Relaxed structures: amorphous Si80Ca13B7 oxide

A learned potential made each cell by melting and quenching, and DFT then relaxed it at 0 K.

A cell of the glass, with its volume free (B2Ca5O64Si28), relaxed in r2SCAN+rVV10:
99
Lattice="11.3773 0 0 0 11.3773 0 0 0 11.3773" pbc="T T T"
O 8.504 1.688 0.056
O 5.979 9.465 0.135
O 3.151 5.462 0.254
O 3.398 9.738 0.295
Si 2.286 2.356 0.465
Si 6.467 7.991 0.482
O 8.088 8.118 0.47
O 1.295 8.273 0.548
O 4.932 0.419 0.654
O 6.113 4.782 0.718
Si 1.853 9.768 0.739
O 0.629 5.806 0.837
Si 2.005 5.102 1.341
O 2.804 1.143 1.397
O 1.656 3.526 1.387
Si 8.404 1.93 1.609
B 4.123 0.854 1.67
O 8.181 3.587 1.786
O 5.901 7.71 1.995
Si 6.769 4.34 2.1
O 1.673 10.158 2.322
O 7.208 1.177 2.404
O 9.795 1.712 2.424
O 5.745 3.324 2.828
O 2.576 5.569 2.754
O 4.601 1.003 2.939
O 6.998 5.613 3.081
Si 5.981 1.78 3.28
Si 6.15 6.945 3.38
O 2.699 8.103 3.419
Si 3.091 6.617 3.841
Si 1.948 9.485 3.768
O 10.632 11.116 3.831
Si 10.18 1.3 3.928
O 4.706 6.573 4.093
O 0.04 2.236 4.43
O 6.888 7.824 4.549
O 0.571 9.051 4.609
O 9.317 8.947 4.728
O 6.371 1.75 4.833
O 2.818 10.352 4.83
Si 10.573 9.933 4.907
O 8.968 1.308 5.002
O 8.201 3.744 5.084
O 2.295 6.199 5.192
O 8.923 6.312 5.223
Si 8.339 7.815 5.354
Si 7.754 2.237 5.59
O 2.013 3.558 5.713
Si 0.778 2.51 5.843
Si 8.253 5.053 6.062
Si 2.523 4.989 6.296
O 1.254 1.074 6.438
Si 3.144 9.976 6.416
O 10.674 10.6 6.399
O 3.552 8.445 6.55
O 6.794 5.416 6.601
Ca 5.271 6.992 6.601
O 4.001 5.041 6.832
Ca 0.947 7.792 6.776
O 11.144 3.117 6.914
O 7.974 8.154 6.908
O 7.456 2.239 7.134
O 4.055 11.105 7.119
O 1.66 10.009 7.208
Si 0.555 11.22 7.225
O 9.243 4.792 7.326
O 1.392 5.59 7.371
O 10.294 7.897 7.502
Ca 5.693 3.73 7.777
B 9.024 7.994 7.882
Si 10.166 3.69 8.051
Si 4.203 0.423 8.604
O 5.074 1.733 8.618
O 0.177 0.238 8.752
O 9.533 2.609 8.997
Si 1.153 5.289 8.955
O 11.09 4.591 9.147
O 2.694 0.541 9.247
O 8.53 7.961 9.178
Ca 7.473 1.704 9.334
O 2.382 4.357 9.384
O 4.892 10.675 9.585
O 4.953 4.96 9.736
O 1.192 6.711 9.744
O 7.123 3.928 9.758
Si 1.25 0.488 9.955
Si 3.624 4.451 10.445
Si 6.526 5.243 10.56
Si 8.812 7.318 10.631
O 8.269 5.789 10.738
O 6.059 6.905 10.724
O 1.12 1.879 10.804
Ca 9.323 3.782 10.867
O 10.378 7.39 10.964
O 3.611 2.957 11.104
O 1.053 10.705 11.071
Si 0.529 7.082 11.201
Si 4.772 10.427 11.17

A cell of the glass, with its volume free (B2Ca5O64Si28), relaxed in r2SCAN+rVV10:
99
Lattice="11.2744 0 0 0 11.2744 0 0 0 11.2744" pbc="T T T"
O 10.779 7.949 0.017
Ca 6.066 1.082 0.506
O 9.376 4.088 0.534
O 4.234 7.32 0.553
O 1.629 0.841 0.684
Si 0.412 1.938 0.653
Si 9.406 8.27 0.87
Si 7.706 3.662 1.011
O 4.027 11.102 0.99
O 10.518 1.133 1.366
O 8.141 2.089 1.357
O 3.848 2.955 1.494
Si 2.387 3.857 1.501
O 2.326 5.499 1.505
O 6.919 10.617 1.542
O 6.106 3.144 1.554
O 9.216 6.841 1.615
Ca 5.298 8.924 1.645
O 0.88 3.157 1.65
B 4.948 3.796 1.706
Si 3.739 6.343 1.662
O 4.811 5.12 1.986
O 9.26 9.396 2.04
O 7.667 4.921 2.056
Si 9.369 1.707 2.364
O 6.809 7.544 2.432
Ca 10.482 4.949 2.477
Si 7.902 6.441 2.586
Si 8.073 10.4 2.631
Ca 2.883 1.292 2.939
O 3.551 7.34 2.992
O 8.877 0.425 3.18
O 9.798 2.937 3.264
O 2.599 3.623 3.309
O 8.688 6.207 4.017
O 7.274 10.083 4.051
O 0.543 4.991 4.224
O 4.483 0.401 4.36
O 1.185 1.338 4.391
Si 2.028 4.529 4.527
Si 3.743 7.039 4.571
O 5.311 7.292 4.825
O 3.209 5.575 4.91
Ca 10.752 3.094 5.257
B 4.433 10.978 5.381
O 2.882 8.032 5.517
Si 8.77 5.894 5.645
Si 7.714 10.156 5.601
O 1.856 10.353 5.623
O 9.315 10.401 5.683
Si 1.453 0.64 5.776
O 1.867 3.682 5.956
O 9.306 4.467 5.995
Si 6.284 7.424 6.103
O 7.192 8.742 6.128
O 7.246 6.151 6.223
O 9.686 7.126 6.276
O 4.291 10.128 6.349
Si 2.789 9.324 6.435
O 2.692 1.36 6.616
O 0.063 0.628 6.666
O 7.121 11.262 6.715
Si 2.815 2.945 7.037
Si 10.263 10.715 6.965
O 4.306 3.621 7.101
O 5.247 7.579 7.323
O 10.897 9.279 7.357
Si 10.002 7.927 7.619
O 2.307 9.119 7.936
O 9.33 0.025 8.157
Si 7.718 0.184 8.246
O 6.718 3.995 8.194
Si 5.126 4.176 8.421
O 8.665 8.457 8.358
O 2.224 3.07 8.538
O 10.746 7.011 8.699
O 4.78 5.676 8.918
Si 5.155 7.246 8.896
O 7.456 1.626 8.952
Si 7.713 3.242 9.223
O 9.266 3.744 9.175
O 7.111 10.315 9.269
O 4.1 8.286 9.483
Si 2.563 8.697 9.502
O 6.543 7.63 9.619
Si 7.668 8.782 9.564
O 4.627 3.236 9.651
Si 3.078 2.795 9.902
O 1.651 7.451 9.97
O 3.293 1.177 10.077
Si 0.129 6.929 10.165
O 2.332 9.999 10.44
O 11.177 2.608 10.534
Si 10.267 3.977 10.46
O 11.188 5.34 10.516
O 7.17 3.554 10.711
O 8.344 8.716 11.012
O 2.362 3.614 11.058
Si 2.86 0.065 11.183

A cell of the glass, with its volume free (B4Ca4O66Si28), relaxed in r2SCAN+rVV10:
102
Lattice="11.3835 0 0 0 11.3835 0 0 0 11.3835" pbc="T T T"
Si 5.353 0.081 0.201
Si 11.259 6.906 0.317
O 1.201 5.971 0.519
O 4.918 9.924 0.519
O 1.637 10.124 0.643
O 10.641 3.923 0.773
O 9.746 10.297 1.007
O 0.686 1.74 1.431
O 6.331 7.819 1.441
O 5.64 0.907 1.525
O 10.773 7.273 1.794
Si 5.245 8.97 1.782
Si 0.02 3.076 1.963
O 8.332 6.367 2.191
O 3.935 8.169 2.29
O 5.939 5.412 2.42
Si 6.8 6.737 2.55
Si 9.617 10.292 2.575
Ca 1.742 11.29 2.637
O 3.443 4.742 2.723
O 0.914 4.194 2.791
Si 9.537 7.188 2.82
Si 5.043 1.361 3.003
O 5.395 2.944 3.025
O 5.879 9.854 2.958
O 10.271 2.692 3.084
O 8.304 11.132 3.086
O 3.538 0.979 3.195
Si 4.956 4.438 3.227
O 1.803 6.77 3.196
O 9.254 8.732 3.2
Si 2.038 5.144 3.405
O 10.989 10.616 3.374
Si 2.951 7.943 3.551
Si 6.916 10.781 3.804
O 2.18 9.274 3.916
O 6.084 0.733 4.128
O 6.76 7.361 4.072
O 10.102 6.577 4.227
Ca 0.135 8.686 4.269
Si 9.842 3.25 4.508
O 8.753 4.458 4.45
O 4.99 4.862 4.807
O 3.778 7.252 4.787
O 2.345 5.061 5.057
O 7.26 9.862 5.115
O 10.959 4.233 5.352
Si 9.754 5.439 5.437
Si 3.804 5.763 5.43
Si 7.052 8.285 5.368
O 9.542 2.018 5.513
O 8.394 7.676 6.085
O 10.586 9.154 6.389
O 5.87 8.171 6.458
O 10.649 6.535 6.597
B 10.144 1.645 6.665
O 10.602 0.377 6.754
O 8.997 4.87 6.864
Si 9.742 7.843 6.94
O 4.041 5.814 7.014
O 6.955 2.873 7.112
O 1.416 10.338 7.06
Si 11.215 10.398 7.271
Si 7.735 4.213 7.634
Ca 0.229 4.659 7.62
O 3.81 9.369 7.555
O 10.385 2.547 7.705
O 6.721 5.479 7.657
Si 5.264 8.726 7.849
B 6.554 1.816 7.901
Si 5.237 5.878 8.119
Si 2.641 10.305 8.131
O 7.41 0.767 8.17
O 3.063 0.472 8.331
O 5.295 1.816 8.448
O 9.452 8.149 8.5
O 6.134 9.877 8.554
O 5.18 7.372 8.761
O 10.752 10.126 8.808
O 8.352 3.641 9.046
B 9.563 9.434 9.008
Si 9.719 2.744 9.243
O 4.884 4.7 9.159
Si 7.185 10.911 9.233
Si 3.954 1.45 9.255
O 3.104 2.829 9.542
O 2.246 5.42 9.457
O 2.06 9.694 9.485
O 8.525 10.081 9.53
O 10.796 3.934 9.749
Si 3.492 4.356 9.857
O 9.729 1.466 10.112
O 6.66 0.08 10.634
O 4.176 0.76 10.687
O 0.319 8.175 10.804
O 10.261 5.917 10.889
Si 1.769 9.006 10.924
B 10.568 4.571 10.981
Si 2.5 6.17 10.994
O 2.859 7.739 10.976
Ca 11.074 0.213 11.345
O 3.6 5.011 11.363

A cell of the glass, with its volume free (B2Ca4O65Si29), relaxed in r2SCAN+rVV10:
100
Lattice="11.3283 0 0 0 11.3283 0 0 0 11.3283" pbc="T T T"
O 9.608 4.683 0.109
Si 9.794 6.299 0.228
O 3.978 4.35 0.56
O 11.316 6.656 0.595
O 7.185 0.943 0.819
Si 10.024 3.28 0.932
Si 1.499 7.097 0.942
O 8.721 6.948 1.217
O 0.237 3.487 1.256
O 10.311 0.432 1.441
O 2.036 5.801 1.743
O 1.528 8.541 1.693
Si 3.517 5.068 1.967
B 6.88 0.529 2.066
O 9.058 2.96 2.19
O 4.438 6.396 2.209
O 6.597 10.532 2.323
Si 8.287 6.939 2.778
Si 10.691 0.336 2.991
O 6.872 6.209 2.966
O 6.976 1.461 3.08
O 3.31 4.056 3.13
Si 0.861 8.889 3.138
O 8.143 8.508 3.19
O 11.151 10.131 3.185
Ca 1.143 3.959 3.345
Si 8.414 2.103 3.43
Si 5.431 6.809 3.393
O 0.09 7.536 3.487
Si 6.837 9.442 3.494
O 0.51 1.353 3.583
O 9.354 6.083 3.624
O 5.567 8.423 3.564
O 9.347 0.8 3.772
O 1.976 9.205 4.262
Si 10.587 6.62 4.537
O 8.323 3.095 4.692
O 4.971 6.133 4.799
O 7.115 10.217 4.873
O 0.173 5.437 5.061
Si 1.026 1.512 5.17
O 1.636 2.957 5.355
O 1.966 0.217 5.468
O 9.948 7.641 5.63
O 5.818 3.557 5.702
Si 1.686 9.976 5.664
Si 7.467 3.693 5.912
Si 5.662 5.196 5.903
O 7.322 5.354 5.948
O 11.054 1.362 6.155
O 0.145 9.72 6.155
Si 7.427 10.484 6.412
Si 10.187 8.865 6.63
O 2.705 9.334 6.729
O 7.586 0.706 6.812
Ca 1.166 4.615 6.862
O 8.859 9.795 6.851
O 6.129 9.982 7.245
O 8.027 3.138 7.321
O 4.954 5.512 7.328
Si 11.141 1.599 7.76
O 9.18 5.929 7.851
Si 8.12 1.677 8.009
O 10.475 8.25 8.122
O 0.294 3.058 8.189
B 7.902 6.405 8.205
O 7.528 7.671 8.153
Si 2.754 8.82 8.244
O 0.917 0.542 8.347
O 9.656 1.26 8.346
O 2.6 7.199 8.312
O 4.402 0.359 8.554
Si 5.298 10.308 8.586
Si 10.324 6.693 8.68
Si 5.553 5.398 8.85
O 0.29 5.807 8.833
O 7.134 5.45 8.876
O 4.215 9.143 8.867
O 1.542 9.45 9.112
O 7.242 1.561 9.362
Ca 8.458 9.122 9.427
O 5.165 3.957 9.501
Si 1.226 10.949 9.635
O 2.669 4.881 9.71
Si 3.07 6.493 9.694
O 4.695 6.469 9.748
O 6.442 10.377 9.783
Si 3.865 0.933 10.009
O 3.173 2.422 10.085
O 9.578 7.062 10.137
Ca 0.514 3.966 10.172
Si 3.828 3.861 10.378
O 2.561 0.057 10.452
O 11.212 11.026 10.527
Si 6.861 0.511 10.586
O 8.631 11.126 10.633
O 5.194 0.913 10.894
O 2.415 7.255 10.943
O 9.94 2.171 11.013
Si 9.97 0.525 11.191

A cell of the glass, with its volume free (B2Ca5O64Si28), relaxed in r2SCAN+rVV10:
99
Lattice="11.3413 0 0 0 11.3413 0 0 0 11.3413" pbc="T T T"
O 6.177 9.139 0.019
O 8.187 5.054 0.246
O 10.789 5.949 0.222
Si 1.069 6.219 0.363
O 5.933 2.525 0.574
O 3.155 9.376 0.667
Ca 9.843 1.777 0.903
Si 4.976 3.846 0.998
O 10.36 8.349 1.276
O 7.071 7.186 1.423
Si 7.399 5.642 1.53
Si 6.794 8.761 1.454
O 0.644 1.644 1.726
O 6.096 4.739 1.827
O 8.087 9.661 1.84
B 2.83 10.13 1.755
O 1.385 5.975 1.905
O 3.929 3.314 2.051
O 1.555 10.453 2.106
Si 9.702 9.465 2.151
O 10.341 11.001 2.2
Ca 1.637 3.639 2.308
Si 0.503 0.276 2.527
O 5.61 9.022 2.54
O 8.385 2.756 2.561
O 10.715 4.14 2.62
O 3.833 10.636 2.566
O 8.468 5.489 2.733
Ca 10.693 6.695 2.694
B 5.086 10.228 2.881
Ca 6.218 2.392 3.137
Si 9.205 4.018 3.099
O 5.858 11.132 3.598
O 9.905 8.837 3.681
O 0.546 0.639 4.145
O 9.142 4.338 4.711
O 1.798 2.943 4.791
O 8.213 10.424 4.783
O 6.404 3.732 4.956
Si 6.737 10.987 4.996
Si 9.01 8.996 5.054
O 6.687 1.231 5.346
Si 0.686 1.753 5.279
O 8.14 7.71 5.278
O 0.451 4.989 5.575
O 10.709 2.64 5.697
Ca 7.222 5.808 5.72
Si 10.34 4.233 5.766
Si 1.879 4.214 5.896
O 3.089 5.238 5.963
Si 6.336 2.649 6.108
O 6.03 10.026 6.079
O 10.087 9.285 6.23
O 1.113 1.051 6.685
O 4.84 2.663 6.798
O 5.41 6.201 6.833
O 9.607 5.168 6.906
Si 3.903 6.027 7.208
O 1.17 9.216 7.222
O 3.709 9.896 7.158
O 7.423 2.761 7.306
O 1.86 3.435 7.301
O 3.018 7.385 7.436
Si 10.95 8.957 7.533
Si 5.244 10.234 7.473
O 5.451 0.449 7.838
Si 2.627 8.889 7.813
Si 1.672 1.957 7.916
O 10.814 7.363 7.919
Si 4.577 1.762 8.119
O 8.618 0.465 8.188
Si 10.299 5.888 8.201
O 9.75 2.842 8.301
O 3.058 1.338 8.389
Si 8.358 2.042 8.416
O 3.647 5.239 8.647
O 0.084 4.799 8.694
O 10.491 9.92 8.729
O 5.811 9.495 8.795
O 0.756 2.213 9.232
Si 10.942 3.331 9.252
O 9.218 5.837 9.411
O 2.658 9.197 9.412
Si 9.371 10.89 9.387
O 5.121 2.427 9.472
O 7.694 2.323 9.895
O 8.179 9.886 9.877
Si 6.605 10.047 10.111
Si 3.483 5.563 10.213
O 9.889 0.522 10.508
Si 6.25 1.849 10.469
O 6.212 0.237 10.559
O 3.773 7.128 10.601
O 10.246 3.633 10.708
O 1.983 5.185 10.792
Si 9.594 5.17 10.838
Si 2.739 8.384 10.797
O 4.541 4.663 11.039
O 1.311 7.7 11.105

A cell of the glass, with its volume free (B2Ca5O64Si28), relaxed in r2SCAN+rVV10:
99
Lattice="11.2026 0 0 0 11.2026 0 0 0 11.2026" pbc="T T T"
O 5.589 4.634 0.053
Si 8.922 7.603 0.104
O 8.834 9.277 0.097
O 7.401 6.87 0.3
O 0.674 5.126 0.543
Si 7.716 10.344 0.563
O 6.238 9.683 0.833
O 3.73 10.443 1.043
O 9.62 3.159 1.089
O 1.33 10.52 1.147
O 4.073 2.901 1.286
B 2.541 11.005 1.435
O 3.049 5.669 1.633
Si 1.637 5.019 1.837
O 9.135 7.266 1.784
O 7.79 4.896 1.891
Si 7.674 6.548 1.934
Si 5.045 10.049 1.896
O 8.108 11.083 1.943
O 7.251 2.374 2.018
O 1.7 3.403 2.212
Si 8.454 3.485 2.202
Ca 5.063 5.318 2.211
O 2.587 0.917 2.31
Si 2.984 2.475 2.426
O 5.58 0.232 2.668
Si 7.089 0.893 2.673
O 6.461 6.882 2.851
O 4.639 8.955 3.039
O 0.888 5.659 3.158
Ca 0.562 10.539 3.273
O 9.001 3.495 3.721
O 9.752 9.912 3.944
O 3.567 2.544 4.012
O 2.567 10.003 4.095
O 7.513 1.061 4.173
O 2.56 7.399 4.177
Si 3.487 8.712 4.213
Si 1.842 5.984 4.418
O 3.091 4.945 4.541
O 10.75 0.89 4.833
Ca 3.839 0.374 5.001
Si 8.571 3.988 5.219
O 7.37 5.06 5.228
Si 3.676 3.656 5.288
Si 9.865 10.732 5.266
O 0.673 3.198 5.407
O 5.272 3.754 5.459
Si 7.601 1.18 5.748
O 4.207 8.699 5.71
O 0.996 5.781 5.788
O 2.034 0.998 5.869
Si 0.594 1.618 5.866
O 9.796 4.731 5.931
O 5.111 6.281 6.028
O 8.135 2.66 6.085
O 8.606 0 6.207
O 6.053 0.824 6.214
Si 0.143 4.485 6.25
Si 6.085 4.981 6.243
O 10.969 10.018 6.255
O 3.147 3.51 6.848
Si 4.49 7.525 6.839
O 9.297 8.028 7.026
O 11.017 1.6 7.33
Si 10.743 8.811 7.257
O 0.828 7.91 7.381
O 3.218 7.077 7.741
Si 5.624 0.724 7.794
O 0.244 4.118 7.839
O 6.414 4.745 7.763
O 5.673 8.056 7.848
O 4.221 1.451 7.961
O 5.321 10.379 8.133
B 6.145 9.289 8.156
Si 3.297 2.734 8.303
O 6.881 1.409 8.515
Si 0.318 2.619 8.477
Si 8.754 8.528 8.498
O 7.456 9.483 8.482
Si 1.864 7.486 8.589
O 1.848 2.249 8.81
O 10.178 9.39 8.75
O 1.117 6.195 9.344
O 3.884 3.451 9.642
O 8.583 7.352 9.558
O 2.013 8.669 9.615
Ca 7.033 5.453 9.711
O 10.688 2.479 9.87
Si 7.146 1.703 10.083
O 8.118 3.021 10.169
O 9.895 4.956 10.228
Si 0.035 5.93 10.519
Ca 0.36 9.505 10.646
O 7.769 0.344 10.675
Si 9.637 3.403 10.684
O 5.72 1.985 10.761
Si 4.773 3.301 11.022
O 10.588 7.366 10.964
